Relaxed surfaces of PTe23Sn10In12Mg2 (Imm2)

Miller indices refer to the conventional cell with roughly a = 8.8 Å, b = 12.3 Å, c = 26.4 Å. A slab's termination, or an adsorbate's site, needn't be the most stable one. Unless it was free, the lattice is the bulk crystal's, which may come from another functional.

A (010) slab with OH added as an adsorbate (1 H, 24 In, 4 Mg, 1 O, 2 P, 20 Sn and 46 Te atoms), relaxed in RPBE with the first 72 atoms held:
98
Lattice="9.0313 0 0 0 27.111 0 0 0 24.2428" pbc="T T F"
Te 4.516 13.509 5.613
Te 0 13.511 5.665
Te 0 9.317 5.767
Te 4.516 9.275 5.807
Te 0 4.497 5.907
In 2.275 6.836 5.944
In 6.757 6.836 5.944
Te 4.516 17.812 5.894
Te 4.516 4.436 6.019
Te 0 17.725 5.979
Te 4.516 22.439 5.989
Te 0 22.524 5.959
Te 4.516 27.095 5.955
P 0 0.051 6.107
Sn 2.127 2.207 6.077
Sn 6.904 2.207 6.077
In 2.268 11.357 6.077
In 6.763 11.357 6.077
In 2.285 15.691 6.084
In 6.746 15.691 6.084
Sn 2.305 20.412 6.073
Sn 6.727 20.412 6.073
Sn 1.94 25.285 6.063
Sn 7.092 25.285 6.063
Mg 0 27.108 8.713
In 4.516 0.001 9.094
Te 2.143 2.117 9.096
Te 6.888 2.117 9.096
Sn 0 4.482 9.098
In 4.516 4.471 9.074
Te 2.259 6.77 9.086
Te 6.772 6.77 9.086
In 0 9.057 9.129
Sn 4.516 9.074 9.098
Te 2.365 11.413 9.099
Te 6.666 11.413 9.099
In 0 13.557 9.094
Te 2.373 15.672 9.092
Te 6.659 15.672 9.092
In 0 18.026 9.114
Sn 4.516 18.037 9.09
Te 2.257 20.325 9.101
Te 6.775 20.325 9.101
Sn 0 22.629 9.09
In 4.516 22.613 9.059
Te 2.15 24.968 9.089
Te 6.881 24.968 9.089
Mg 4.516 13.553 9.475
In 2.231 2.204 12.268
In 6.8 2.204 12.268
Te 4.516 4.374 12.268
Te 0 4.462 12.268
Sn 2.203 6.846 12.268
Sn 6.829 6.846 12.268
Te 0 9.048 12.268
Te 4.516 9.043 12.268
Sn 2.516 11.595 12.268
Sn 6.516 11.595 12.268
Te 0 13.549 12.268
P 4.516 13.568 12.268
Sn 2.432 15.652 12.268
Sn 6.6 15.652 12.268
Te 0 18.016 12.268
Te 4.516 18.066 12.268
In 2.24 20.312 12.268
In 6.791 20.312 12.268
Te 0 22.685 12.268
Te 4.516 22.756 12.268
In 2.201 24.912 12.268
In 6.83 24.912 12.268
Te 0 27.075 12.268
Te 4.516 27.058 12.268
Mg 4.5 13.567 14.894
Mg 8.633 0.005 15.163
In 4.4 4.647 15.202
In 4.407 22.489 15.203
In 4.56 0.01 15.255
Sn 8.998 4.551 15.317
Sn 4.45 9.176 15.303
Sn 4.461 17.952 15.296
Sn 9.004 22.617 15.308
Te 6.832 2.159 15.351
In 9.015 9.202 15.447
Te 2.428 11.444 15.43
Te 6.551 11.435 15.42
Te 2.421 15.708 15.422
Te 6.551 15.705 15.417
Te 2.219 20.433 15.407
Te 6.797 24.985 15.388
Te 2.238 6.715 15.487
In 8.978 13.543 15.459
In 9.024 17.904 15.453
Te 6.649 20.63 15.51
Te 6.642 6.513 15.563
Te 2.717 24.746 15.739
Te 2.739 2.375 15.764
O 1.141 27.106 16.272
H 1.097 27.093 17.239

A (010) slab with OH added as an adsorbate (1 H, 24 In, 4 Mg, 1 O, 2 P, 20 Sn and 46 Te atoms), relaxed in RPBE with the first 72 atoms held:
98
Lattice="9.0313 0 0 0 27.111 0 0 0 24.2428" pbc="T T F"
Te 4.516 13.509 5.613
Te 0 13.511 5.665
Te 0 9.317 5.767
Te 4.516 9.275 5.807
Te 0 4.497 5.907
In 2.275 6.836 5.944
In 6.757 6.836 5.944
Te 4.516 17.812 5.894
Te 4.516 4.436 6.019
Te 0 17.725 5.979
Te 4.516 22.439 5.989
Te 0 22.524 5.959
Te 4.516 27.095 5.955
P 0 0.051 6.107
Sn 2.127 2.207 6.077
Sn 6.904 2.207 6.077
In 2.268 11.357 6.077
In 6.763 11.357 6.077
In 2.285 15.691 6.084
In 6.746 15.691 6.084
Sn 2.305 20.412 6.073
Sn 6.727 20.412 6.073
Sn 1.94 25.285 6.063
Sn 7.092 25.285 6.063
Mg 0 27.108 8.713
In 4.516 0.001 9.094
Te 2.143 2.117 9.096
Te 6.888 2.117 9.096
Sn 0 4.482 9.098
In 4.516 4.471 9.074
Te 2.259 6.77 9.086
Te 6.772 6.77 9.086
In 0 9.057 9.129
Sn 4.516 9.074 9.098
Te 2.365 11.413 9.099
Te 6.666 11.413 9.099
In 0 13.557 9.094
Te 2.373 15.672 9.092
Te 6.659 15.672 9.092
In 0 18.026 9.114
Sn 4.516 18.037 9.09
Te 2.257 20.325 9.101
Te 6.775 20.325 9.101
Sn 0 22.629 9.09
In 4.516 22.613 9.059
Te 2.15 24.968 9.089
Te 6.881 24.968 9.089
Mg 4.516 13.553 9.475
In 2.231 2.204 12.268
In 6.8 2.204 12.268
Te 4.516 4.374 12.268
Te 0 4.462 12.268
Sn 2.203 6.846 12.268
Sn 6.829 6.846 12.268
Te 0 9.048 12.268
Te 4.516 9.043 12.268
Sn 2.516 11.595 12.268
Sn 6.516 11.595 12.268
Te 0 13.549 12.268
P 4.516 13.568 12.268
Sn 2.432 15.652 12.268
Sn 6.6 15.652 12.268
Te 0 18.016 12.268
Te 4.516 18.066 12.268
In 2.24 20.312 12.268
In 6.791 20.312 12.268
Te 0 22.685 12.268
Te 4.516 22.756 12.268
In 2.201 24.912 12.268
In 6.83 24.912 12.268
Te 0 27.075 12.268
Te 4.516 27.058 12.268
Mg 4.516 13.673 14.891
Mg 0.017 27.064 15.126
In 4.515 0.034 15.24
In 4.526 22.584 15.246
Te 2.151 1.926 15.336
Sn 0.026 4.53 15.321
In 4.519 5.044 15.28
Sn 4.524 9.263 15.312
Sn 4.52 18.026 15.294
Sn 0.004 22.571 15.299
Te 6.886 1.898 15.39
Te 2.185 6.739 15.433
Te 6.869 6.746 15.426
Te 2.485 11.523 15.441
Te 6.548 11.529 15.445
In 0.005 13.66 15.439
Te 2.427 15.772 15.439
Te 6.607 15.773 15.437
In 0.006 18.085 15.37
Te 6.71 24.937 15.449
In 9.024 9.397 15.453
Te 2.278 20.48 15.509
Te 6.766 20.475 15.509
Te 2.298 24.951 15.455
O 4.407 4.055 17.079
H 5.222 3.54 17.211

A (010) slab (24 In, 4 Mg, 2 P, 20 Sn and 46 Te atoms), relaxed in RPBE with the first 72 atoms held:
96
Lattice="9.0313 0 0 0 27.111 0 0 0 24.2428" pbc="T T F"
Te 4.516 13.509 5.613
Te 0 13.511 5.665
Te 0 9.317 5.767
Te 4.516 9.275 5.807
Te 0 4.497 5.907
In 2.275 6.836 5.944
In 6.757 6.836 5.944
Te 4.516 17.812 5.894
Te 4.516 4.436 6.019
Te 0 17.725 5.979
Te 4.516 22.439 5.989
Te 0 22.524 5.959
Te 4.516 27.095 5.955
P 0 0.051 6.107
Sn 2.127 2.207 6.077
Sn 6.904 2.207 6.077
In 2.268 11.357 6.077
In 6.763 11.357 6.077
In 2.285 15.691 6.084
In 6.746 15.691 6.084
Sn 2.305 20.412 6.073
Sn 6.727 20.412 6.073
Sn 1.94 25.285 6.063
Sn 7.092 25.285 6.063
Mg 0 27.108 8.713
In 4.516 0.001 9.094
Te 2.143 2.117 9.096
Te 6.888 2.117 9.096
Sn 0 4.482 9.098
In 4.516 4.471 9.074
Te 2.259 6.77 9.086
Te 6.772 6.77 9.086
In 0 9.057 9.129
Sn 4.516 9.074 9.098
Te 2.365 11.413 9.099
Te 6.666 11.413 9.099
In 0 13.557 9.094
Te 2.373 15.672 9.092
Te 6.659 15.672 9.092
In 0 18.026 9.114
Sn 4.516 18.037 9.09
Te 2.257 20.325 9.101
Te 6.775 20.325 9.101
Sn 0 22.629 9.09
In 4.516 22.613 9.059
Te 2.15 24.968 9.089
Te 6.881 24.968 9.089
Mg 4.516 13.553 9.475
In 2.231 2.204 12.268
In 6.8 2.204 12.268
Te 4.516 4.374 12.268
Te 0 4.462 12.268
Sn 2.203 6.846 12.268
Sn 6.829 6.846 12.268
Te 0 9.048 12.268
Te 4.516 9.043 12.268
Sn 2.516 11.595 12.268
Sn 6.516 11.595 12.268
Te 0 13.549 12.268
P 4.516 13.568 12.268
Sn 2.432 15.652 12.268
Sn 6.6 15.652 12.268
Te 0 18.016 12.268
Te 4.516 18.066 12.268
In 2.24 20.312 12.268
In 6.791 20.312 12.268
Te 0 22.685 12.268
Te 4.516 22.756 12.268
In 2.201 24.912 12.268
In 6.83 24.912 12.268
Te 0 27.075 12.268
Te 4.516 27.058 12.268
Mg 4.519 13.575 14.898
Mg 0.018 0.006 15.142
In 4.508 0.012 15.247
In 4.516 4.505 15.267
Sn 0.008 4.614 15.321
Sn 4.507 9.173 15.308
Sn 4.514 17.937 15.297
Sn 0.002 22.554 15.305
In 4.523 22.639 15.273
In 9.026 9.077 15.389
Te 2.458 11.432 15.435
Te 6.583 11.424 15.43
In 9.028 13.531 15.448
Te 2.436 15.71 15.426
Te 6.599 15.714 15.422
In 0.01 18.052 15.396
Te 6.775 2.041 15.453
Te 2.265 2.051 15.459
Te 2.263 6.647 15.534
Te 6.777 6.638 15.537
Te 2.264 20.508 15.469
Te 6.769 20.507 15.463
Te 2.27 25.06 15.47
Te 6.752 25.062 15.474
